Relaxed structures: I4/mcm Cr5B3(101) on I-42d ZnGeP2(100)

2 cells of Cr5B3(101) on 1 of ZnGeP2(100), with [010] along [010]; the film is strained by +0.5% and −4.8% in the plane and +1.2% along its normal. The learned potential PET-MAD placed the film on the substrate, for up to three pairs of terminations. DFT then relaxed up to 6 Å on each side of the interface, with the rest of the substrate held and the rest of the film rigid, and the same atoms of each slab alone.

The interface (30 B, 50 Cr, 18 Ge, 36 P and 18 Zn atoms), relaxed in r2SCAN+rVV10:
152
Lattice="5.4322 0 0 0 10.6814 0 0 0 50.4" pbc="T T F"
Ge 4.985 7.4 7.107
Zn 5.431 2.688 8.479
P 1.627 1.213 8.659
P 3.853 4.242 8.829
P 0.865 7.118 9.04
P 4.692 8.706 8.963
Zn 0.168 0.053 10.136
Ge 2.648 2.666 10.162
Zn 2.79 7.998 10.241
Ge 5.326 5.349 10.302
P 4.062 1.312 11.502
P 1.331 4.012 11.567
P 1.41 9.368 11.616
P 4.026 6.644 11.707
Ge 2.75 0.024 12.942
Zn 5.408 2.644 12.916
Ge 0.008 8.023 12.945
Zn 2.656 5.292 12.993
P 1.381 1.335 14.31
P 4.074 4.005 14.333
P 1.335 6.676 14.31
P 4.074 9.346 14.288
Zn 0 0 15.668
Ge 2.716 2.67 15.668
Ge 0 5.341 15.668
Zn 2.716 8.011 15.668
P 4.051 1.335 17.026
P 1.358 4.005 17.004
P 4.097 6.676 17.026
P 1.358 9.346 17.049
Ge 2.716 0 18.384
Zn 0 2.67 18.384
Zn 2.716 5.341 18.384
Ge 0 8.011 18.384
P 1.381 1.335 19.743
P 1.335 6.676 19.743
P 4.074 9.346 19.72
P 4.074 4.005 19.765
Zn 0 0 21.101
Ge 2.716 2.67 21.101
Ge 0 5.341 21.101
Zn 2.716 8.011 21.101
P 1.358 4.005 22.436
P 4.051 1.335 22.459
P 4.097 6.676 22.459
P 1.358 9.346 22.481
Ge 2.716 0 23.817
Zn 0 2.67 23.817
Zn 2.716 5.341 23.817
Ge 0 8.011 23.817
P 1.381 1.335 25.175
P 4.074 4.005 25.198
P 1.335 6.676 25.175
P 4.074 9.346 25.152
Ge 2.706 2.662 26.529
Ge 5.429 5.367 26.528
Zn 2.727 7.989 26.547
Zn 0.025 10.659 26.508
P 4.003 1.239 27.84
P 1.361 4.041 27.868
P 4.163 6.721 27.94
P 1.306 9.278 27.905
Zn 5.291 2.684 29.058
Zn 2.824 5.342 29.223
Ge 2.677 10.566 29.244
Ge 5.409 8.084 29.407
P 1.472 1.554 30.305
P 4.036 3.885 30.746
P 1.525 6.827 30.743
Zn 0.021 10.547 31.151
Ge 0.896 4.395 31.386
P 3.355 9.632 31.456
Cr 5.154 8.13 31.893
Cr 2.554 2.763 32.043
B 1.353 1.089 32.246
B 4.062 6.457 32.298
Cr 2.541 7.795 32.565
Cr 5.202 2.467 32.832
Cr 3.43 0.852 32.878
Cr 0.674 6.265 32.876
Cr 4.361 4.567 33.063
Cr 1.69 9.869 33.109
B 2.763 5.87 33.315
B 0.064 0.509 33.35
Cr 1.636 4.15 33.77
Cr 4.343 9.47 33.8
B 0.689 8.219 34.019
B 3.405 2.884 34.091
Cr 1.604 1.614 34.372
Cr 4.336 6.967 34.384
B 0.075 5.255 34.701
B 2.793 10.59 34.719
Cr 4.38 1.217 35.126
Cr 1.646 6.577 35.094
Cr 3.42 4.952 35.25
Cr 0.703 10.272 35.257
Cr 5.196 3.317 35.384
Cr 2.484 8.647 35.405
B 1.351 4.643 35.826
B 4.065 9.972 35.839
Cr 2.495 2.901 36.153
Cr 5.222 8.244 36.15
B 0.711 1.643 36.454
B 3.424 6.98 36.455
Cr 2.499 0.381 36.777
Cr 5.217 5.723 36.775
B 4.061 3.991 37.086
B 1.348 9.329 37.092
Cr 2.48 5.319 37.535
Cr 5.196 10.66 37.535
Cr 0.706 3.689 37.663
Cr 3.422 9.03 37.663
Cr 4.363 2.058 37.793
Cr 1.647 7.399 37.793
B 2.781 3.389 38.23
B 0.065 8.729 38.23
Cr 1.625 1.658 38.538
Cr 4.341 6.999 38.538
B 3.424 0.402 38.857
B 0.707 5.742 38.857
Cr 4.339 4.487 39.166
Cr 1.623 9.827 39.166
B 0.062 2.742 39.471
B 2.778 8.082 39.471
Cr 1.64 4.081 39.908
Cr 4.356 9.422 39.908
Cr 3.425 2.438 40.057
Cr 0.709 7.779 40.057
Cr 5.17 0.828 40.218
Cr 2.454 6.168 40.218
B 1.328 2.131 40.608
B 4.045 7.472 40.608
Cr 2.512 0.44 40.906
Cr 5.228 5.78 40.906
B 3.409 4.531 41.24
B 0.693 9.872 41.24
Cr 5.2 3.283 41.495
Cr 2.483 8.623 41.495
B 4.089 1.575 42.089
B 1.373 6.916 42.089
Cr 2.442 2.848 42.217
Cr 5.158 8.189 42.217
Cr 0.758 1.208 42.525
Cr 1.618 4.927 42.507
Cr 3.474 6.549 42.525
Cr 4.335 10.268 42.507
B 2.785 0.896 42.999
B 0.069 6.237 42.999
Cr 4.497 4.449 43.183
Cr 1.78 9.79 43.183
B 0.783 3.235 43.357
B 3.499 8.576 43.357

The strained slab of I4/mcm Cr5B3(101) alone (30 B and 50 Cr atoms), relaxed in r2SCAN+rVV10:
80
Lattice="5.4322 0 0 0 10.6814 0 0 0 25.6" pbc="T T F"
B 1.353 1.135 7.237
Cr 2.494 2.892 7.193
B 4.069 6.476 7.237
Cr 5.21 8.233 7.193
Cr 3.381 0.93 7.885
Cr 5.271 2.487 7.904
Cr 0.665 6.27 7.885
Cr 2.554 7.828 7.904
B 5.425 0.382 7.976
B 2.709 5.723 7.976
Cr 4.398 4.513 8.11
Cr 1.682 9.854 8.11
Cr 1.629 4.071 8.774
Cr 4.345 9.412 8.774
B 3.423 2.862 9.136
B 0.707 8.203 9.136
Cr 1.606 1.576 9.405
Cr 4.322 6.917 9.405
B 0.083 5.221 9.698
B 2.799 10.561 9.698
Cr 4.379 1.188 10.105
Cr 1.662 6.529 10.105
Cr 3.411 4.945 10.252
Cr 0.695 10.286 10.252
Cr 5.189 3.285 10.422
Cr 2.473 8.626 10.422
B 1.345 4.614 10.834
B 4.061 9.955 10.834
Cr 2.486 2.882 11.173
Cr 5.202 8.223 11.173
B 0.707 1.62 11.468
B 3.423 6.961 11.468
Cr 2.498 0.359 11.78
Cr 5.214 5.7 11.78
B 4.049 3.976 12.098
B 1.333 9.317 12.098
Cr 2.472 5.303 12.548
Cr 5.188 10.644 12.548
Cr 0.698 3.673 12.677
Cr 3.414 9.014 12.677
Cr 4.355 2.042 12.806
Cr 1.639 7.383 12.806
B 2.773 3.373 13.243
B 0.057 8.713 13.243
Cr 1.617 1.642 13.551
Cr 4.333 6.983 13.551
B 3.415 0.386 13.87
B 0.699 5.727 13.87
Cr 4.331 4.471 14.179
Cr 1.615 9.811 14.179
B 0.053 2.726 14.484
B 2.769 8.067 14.484
Cr 1.632 4.065 14.921
Cr 4.348 9.406 14.921
Cr 3.417 2.422 15.07
Cr 0.7 7.763 15.07
Cr 5.162 0.812 15.231
Cr 2.446 6.152 15.231
B 1.32 2.115 15.621
B 4.036 7.456 15.621
Cr 2.504 0.424 15.919
Cr 5.22 5.765 15.919
B 3.401 4.515 16.253
B 0.685 9.856 16.253
Cr 5.191 3.267 16.508
Cr 2.475 8.607 16.508
B 4.081 1.559 17.102
B 1.365 6.9 17.102
Cr 2.434 2.832 17.23
Cr 5.15 8.173 17.23
Cr 0.75 1.193 17.538
Cr 1.61 4.911 17.52
Cr 3.466 6.533 17.538
Cr 4.326 10.252 17.52
B 2.777 0.88 18.012
B 0.061 6.221 18.012
Cr 4.488 4.433 18.196
Cr 1.772 9.774 18.196
B 0.775 3.219 18.37
B 3.491 8.56 18.37

The interface (30 B, 50 Cr, 18 Ge, 36 P and 18 Zn atoms), relaxed in r2SCAN+rVV10:
152
Lattice="5.4322 0 0 0 10.6814 0 0 0 50.4" pbc="T T F"
Ge 4.985 7.4 6.944
Zn 5.431 2.688 8.316
P 1.627 1.213 8.496
P 3.853 4.242 8.667
P 4.692 8.706 8.8
P 0.865 7.118 8.877
Zn 0.168 0.053 9.974
Ge 2.648 2.666 9.999
Ge 5.326 5.349 10.139
Zn 2.79 7.998 10.078
P 4.062 1.312 11.339
P 1.331 4.012 11.404
P 4.026 6.644 11.544
P 1.41 9.368 11.453
Ge 2.75 0.024 12.779
Zn 5.408 2.644 12.753
Zn 2.656 5.292 12.83
Ge 0.008 8.023 12.782
P 1.381 1.335 14.148
P 1.335 6.676 14.148
P 4.074 9.346 14.125
P 4.074 4.005 14.17
Zn 0 0 15.506
Ge 2.716 2.67 15.506
Ge 0 5.341 15.506
Zn 2.716 8.011 15.506
P 1.358 4.005 16.841
P 4.051 1.335 16.864
P 4.097 6.676 16.864
P 1.358 9.346 16.887
Ge 2.716 0 18.222
Zn 0 2.67 18.222
Zn 2.716 5.341 18.222
Ge 0 8.011 18.222
P 1.381 1.335 19.58
P 4.074 4.005 19.603
P 1.335 6.676 19.58
P 4.074 9.346 19.557
Zn 0 0 20.938
Ge 2.716 2.67 20.938
Ge 0 5.341 20.938
Zn 2.716 8.011 20.938
P 4.051 1.335 22.296
P 1.358 4.005 22.273
P 4.097 6.676 22.296
P 1.358 9.346 22.319
Ge 2.716 0 23.654
Zn 0 2.67 23.654
Zn 2.716 5.341 23.654
Ge 0 8.011 23.654
P 1.381 1.335 25.012
P 4.074 4.005 25.035
P 1.335 6.676 25.012
P 4.074 9.346 24.989
Zn 0.006 0.006 26.371
Ge 2.714 2.675 26.353
Ge 0.012 5.327 26.396
Zn 2.815 7.9 26.364
P 1.443 9.283 27.609
P 3.979 1.326 27.705
P 1.361 3.97 27.757
P 4.167 6.611 27.86
Zn 0.067 2.47 29.013
Ge 2.772 10.523 29.038
Ge 0.046 8.158 29.078
Zn 2.728 5.265 29.184
P 1.259 0.976 30.43
P 1.453 6.816 30.507
Zn 4.686 9.986 30.495
P 3.232 7.919 31.136
P 2.791 3.927 31.308
Ge 4.817 2.565 31.502
B 3.616 0.695 32.046
B 0.777 6.062 32.1
Cr 1.975 1.957 32.429
Cr 0.23 0.407 32.556
Cr 2.886 5.859 32.628
Cr 4.69 7.351 32.758
Cr 1.11 4.1 32.883
Cr 3.826 9.422 32.864
B 2.271 0.011 33.007
B 4.95 5.366 33.025
Cr 3.807 3.705 33.515
Cr 1.128 8.965 33.538
B 0.186 2.398 33.829
B 2.889 7.764 33.943
Cr 3.842 1.137 34.131
Cr 1.113 6.468 34.166
B 5.037 10.103 34.435
B 2.284 4.764 34.461
Cr 1.164 0.741 34.84
Cr 3.86 6.074 34.885
Cr 0.184 4.457 35.023
Cr 2.924 9.809 35.014
Cr 1.965 2.813 35.162
Cr 4.686 8.167 35.188
B 3.551 4.144 35.585
B 0.848 9.491 35.574
Cr 4.707 2.425 35.912
Cr 1.986 7.764 35.948
B 2.924 1.158 36.212
B 0.202 6.501 36.234
Cr 1.994 5.228 36.549
Cr 4.718 10.577 36.536
B 0.84 3.5 36.855
B 3.555 8.851 36.861
Cr 4.695 4.833 37.29
Cr 1.98 10.182 37.292
Cr 2.912 3.204 37.433
Cr 0.196 8.545 37.433
Cr 1.137 1.573 37.562
Cr 3.853 6.914 37.562
B 4.987 2.904 37.999
B 2.271 8.244 37.999
Cr 3.83 1.177 38.314
Cr 1.114 6.518 38.314
B 2.914 5.257 38.626
B 0.197 10.598 38.626
Cr 1.113 3.999 38.932
Cr 3.83 9.339 38.932
B 2.268 2.261 39.245
B 4.984 7.601 39.245
Cr 3.847 3.595 39.687
Cr 1.131 8.936 39.687
Cr 0.188 1.966 39.814
Cr 2.904 7.307 39.814
Cr 1.975 0.333 39.964
Cr 4.691 5.673 39.964
B 3.544 1.659 40.401
B 0.828 7 40.401
Cr 1.997 5.287 40.688
Cr 4.713 10.628 40.688
B 0.181 4.048 41.019
B 2.897 9.389 41.019
Cr 1.955 2.797 41.262
Cr 4.671 8.138 41.262
B 0.85 1.015 41.636
B 3.566 6.356 41.636
Cr 4.711 2.369 42.072
Cr 1.994 7.71 42.072
Cr 2.92 0.739 42.317
Cr 3.815 4.419 42.332
Cr 0.204 6.08 42.317
Cr 1.099 9.759 42.332
B 5.019 0.44 42.804
B 2.302 5.781 42.804
Cr 1.225 3.99 42.974
Cr 3.941 9.331 42.974
B 2.918 2.716 43.21
B 0.202 8.057 43.21
Cr 1.205 1.63 43.552
Cr 3.921 6.97 43.552

The strained slab of I4/mcm Cr5B3(101) alone (30 B and 50 Cr atoms), relaxed in r2SCAN+rVV10:
80
Lattice="5.4322 0 0 0 10.6814 0 0 0 25.6" pbc="T T F"
B 3.614 0.433 7.036
B 0.898 5.774 7.036
Cr 0.214 0.411 7.622
Cr 2.93 5.752 7.622
Cr 2.251 1.845 7.726
B 4.963 5.086 7.748
Cr 4.967 7.185 7.726
B 2.247 10.426 7.748
Cr 1.246 3.899 7.84
Cr 3.962 9.24 7.84
Cr 3.946 3.412 8.461
Cr 1.229 8.753 8.461
B 0.315 2.229 8.827
B 3.031 7.57 8.827
Cr 3.957 0.936 9.118
Cr 1.241 6.277 9.118
B 2.448 4.553 9.372
B 5.164 9.893 9.372
Cr 1.277 0.534 9.833
Cr 3.993 5.875 9.833
Cr 0.325 4.26 9.943
Cr 3.042 9.601 9.943
Cr 2.102 2.612 10.131
Cr 4.819 7.953 10.131
B 3.69 3.939 10.515
B 0.974 9.28 10.515
Cr 4.829 2.22 10.881
Cr 2.113 7.561 10.881
B 3.049 0.956 11.187
B 0.333 6.297 11.187
Cr 2.13 5.023 11.48
Cr 4.846 10.364 11.48
B 0.957 3.312 11.802
B 3.673 8.653 11.802
Cr 4.815 4.638 12.242
Cr 2.099 9.979 12.242
Cr 3.037 3.006 12.382
Cr 0.321 8.347 12.382
Cr 1.262 1.375 12.511
Cr 3.978 6.716 12.511
B 5.112 2.706 12.948
B 2.396 8.047 12.948
Cr 3.955 0.98 13.264
Cr 1.239 6.32 13.264
B 3.038 5.06 13.575
B 0.322 10.4 13.575
Cr 1.239 3.801 13.881
Cr 3.955 9.142 13.881
B 2.393 2.063 14.194
B 5.109 7.404 14.194
Cr 3.972 3.398 14.636
Cr 1.256 8.739 14.636
Cr 0.313 1.769 14.763
Cr 3.029 7.109 14.763
Cr 2.1 0.135 14.913
Cr 4.816 5.476 14.913
B 3.669 1.461 15.35
B 0.953 6.802 15.35
Cr 2.122 5.09 15.637
Cr 4.838 10.431 15.637
B 0.306 3.85 15.968
B 3.022 9.191 15.968
Cr 2.08 2.6 16.211
Cr 4.796 7.94 16.211
B 0.975 0.817 16.585
B 3.691 6.158 16.585
Cr 4.836 2.172 17.021
Cr 2.119 7.512 17.021
Cr 3.045 0.542 17.266
Cr 3.94 4.221 17.281
Cr 0.329 5.883 17.266
Cr 1.224 9.562 17.281
B 5.144 0.242 17.753
B 2.427 5.583 17.753
Cr 1.35 3.793 17.924
Cr 4.066 9.133 17.924
B 3.043 2.518 18.16
B 0.327 7.859 18.16
Cr 1.33 1.432 18.501
Cr 4.046 6.773 18.501

The interface (30 B, 50 Cr, 18 Ge, 36 P and 18 Zn atoms), relaxed in r2SCAN+rVV10:
152
Lattice="5.4322 0 0 0 10.6814 0 0 0 50.4" pbc="T T F"
P 0.943 2.16 7.083
P 4.784 3.75 7.176
Ge 2.767 2.897 8.497
Ge 0.439 5.463 8.544
Zn 0.286 0.52 8.611
Zn 2.168 7.295 8.806
P 1.314 9.345 9.724
P 3.925 1.32 9.803
P 4.154 6.573 9.784
P 1.47 4.04 10.054
Ge 5.351 8.049 11.126
Zn 5.408 2.621 11.172
Ge 2.682 10.638 11.175
Zn 2.788 5.4 11.323
P 1.297 6.748 12.547
P 4.054 9.352 12.526
P 1.363 1.303 12.553
P 4.106 3.991 12.599
Zn 0 0 13.912
Ge 2.716 2.67 13.912
Ge 0 5.341 13.912
Zn 2.716 8.011 13.912
P 1.358 4.005 15.247
P 4.051 1.335 15.27
P 4.097 6.676 15.27
P 1.358 9.346 15.293
Ge 2.716 0 16.628
Zn 0 2.67 16.628
Zn 2.716 5.341 16.628
Ge 0 8.011 16.628
P 1.381 1.335 17.986
P 4.074 4.005 18.009
P 1.335 6.676 17.986
P 4.074 9.346 17.964
Zn 0 0 19.345
Ge 2.716 2.67 19.345
Ge 0 5.341 19.345
Zn 2.716 8.011 19.345
P 4.051 1.335 20.702
P 1.358 4.005 20.68
P 4.097 6.676 20.702
P 1.358 9.346 20.725
Ge 2.716 0 22.061
Zn 0 2.67 22.061
Zn 2.716 5.341 22.061
Ge 0 8.011 22.061
P 1.381 1.335 23.419
P 4.074 4.005 23.441
P 1.335 6.676 23.419
P 4.074 9.346 23.396
Zn 0 0 24.777
Ge 2.716 2.67 24.777
Ge 0 5.341 24.777
Zn 2.716 8.011 24.777
P 4.091 1.337 26.099
P 1.368 4.043 26.105
P 4.115 6.7 26.178
P 1.356 9.338 26.155
Zn 5.405 2.727 27.435
Ge 2.793 10.637 27.431
Zn 2.621 5.431 27.53
Ge 0.043 8.024 27.567
P 1.46 1.374 28.664
P 4.072 4.106 28.79
P 4.039 9.299 28.925
P 1.302 6.722 29.047
Zn 0.24 10.653 29.989
Ge 2.759 2.725 30.079
Ge 5.102 5.578 30.307
Zn 2.977 7.593 30.569
P 0.201 2.349 31.242
P 3.43 1.058 31.669
B 2.36 4.74 31.928
B 5.151 9.808 31.853
Cr 0.302 4.395 32.415
Cr 3.039 9.653 32.433
Cr 1.171 0.476 32.465
Cr 2.054 2.71 32.544
Cr 3.926 5.909 32.465
Cr 4.725 7.961 32.662
B 1.002 9.12 32.735
B 3.646 3.963 32.905
Cr 4.72 2.21 33.321
Cr 2.082 7.431 33.323
B 2.957 0.945 33.718
B 0.271 6.29 33.716
Cr 4.805 10.326 33.921
Cr 2.046 4.978 34.015
B 0.871 3.277 34.257
B 3.578 8.602 34.25
Cr 4.746 4.598 34.706
Cr 2.02 9.913 34.669
Cr 2.963 2.985 34.827
Cr 0.265 8.312 34.805
Cr 1.197 1.348 34.981
Cr 3.924 6.667 34.992
B 5.039 2.662 35.391
B 2.327 7.987 35.378
Cr 3.895 0.929 35.73
Cr 1.174 6.277 35.752
B 0.248 10.359 36.019
B 2.965 5.018 36.054
Cr 3.884 9.082 36.336
Cr 1.16 3.748 36.367
B 2.331 2.021 36.663
B 5.047 7.369 36.668
Cr 3.903 3.346 37.098
Cr 1.186 8.699 37.095
Cr 0.256 1.721 37.242
Cr 2.972 7.062 37.242
Cr 2.031 0.09 37.371
Cr 4.747 5.431 37.371
B 3.613 1.421 37.808
B 0.897 6.761 37.808
Cr 2.053 5.035 38.124
Cr 4.769 10.376 38.124
B 0.254 3.774 38.435
B 2.97 9.115 38.435
Cr 2.054 2.516 38.741
Cr 4.77 7.856 38.741
B 0.899 0.778 39.054
B 3.615 6.118 39.054
Cr 4.753 2.112 39.496
Cr 2.037 7.453 39.496
Cr 2.98 0.483 39.623
Cr 0.264 5.824 39.623
Cr 3.908 4.19 39.773
Cr 1.192 9.531 39.773
B 5.056 0.176 40.21
B 2.339 5.517 40.21
Cr 1.17 3.804 40.497
Cr 3.886 9.145 40.497
B 2.986 2.565 40.828
B 0.27 7.906 40.828
Cr 1.212 1.314 41.071
Cr 3.928 6.655 41.071
B 5.034 4.873 41.445
B 2.318 10.213 41.445
Cr 3.889 0.886 41.881
Cr 1.173 6.227 41.881
Cr 4.784 2.936 42.141
Cr 2.963 4.597 42.126
Cr 2.068 8.276 42.141
Cr 0.247 9.938 42.126
B 0.865 4.298 42.613
B 3.581 9.638 42.613
Cr 1.942 2.507 42.784
Cr 4.658 7.848 42.784
B 0.249 1.233 43.019
B 2.965 6.574 43.019
Cr 1.962 0.147 43.361
Cr 4.678 5.487 43.361
